Relaxed surfaces of Hg2GeSiAs4 (I-4)

Miller indices refer to the conventional cell with roughly a = 6.0 Å, c = 11.4 Å. A slab's termination, or an adsorbate's site, needn't be the most stable one. Unless it was free, the lattice is the bulk crystal's, which may come from another functional.

A (110) slab with N added as an adsorbate (As16Ge4Hg8NSi4, net moment 0.3 μB), relaxed in RPBE with the first 20 atoms held:
33
Lattice="8.6069 0 0 0 11.4913 0 0 0 22.7469" pbc="T T F"
As 7.048 2.549 5.832
As 1.804 7.029 6.31
Hg 8.285 0.421 6.638
Ge 8.145 6.699 7.024
As 8.485 4.132 7.229
As 4.042 10.222 7.679
As 4.608 4.638 7.867
Hg 6.034 8.562 7.91
Si 2.254 8.681 7.957
Si 6.437 3.054 8.103
As 0.144 9.892 8.195
Hg 2.38 3.24 8.322
As 6.57 1.474 9.948
As 2.266 7.219 9.948
Ge 0 0 10.123
Hg 4.303 0 10.123
Hg 0 5.746 10.123
Ge 4.303 5.746 10.123
As 2.037 1.474 10.299
As 6.341 7.219 10.299
Hg 7.204 3.122 11.85
Hg 1.879 8.945 11.912
As 4.272 4.052 12
Si 2.06 3.052 12.208
Si 6.477 8.778 12.151
As 8.294 10.379 12.381
As 0.416 4.709 12.633
As 4.445 9.819 12.978
Hg 4.668 6.074 13.571
N 3.617 1.057 14.31
As 2.034 1.787 14.304
Ge 5.276 0.414 14.358
As 5.826 8.229 14.406
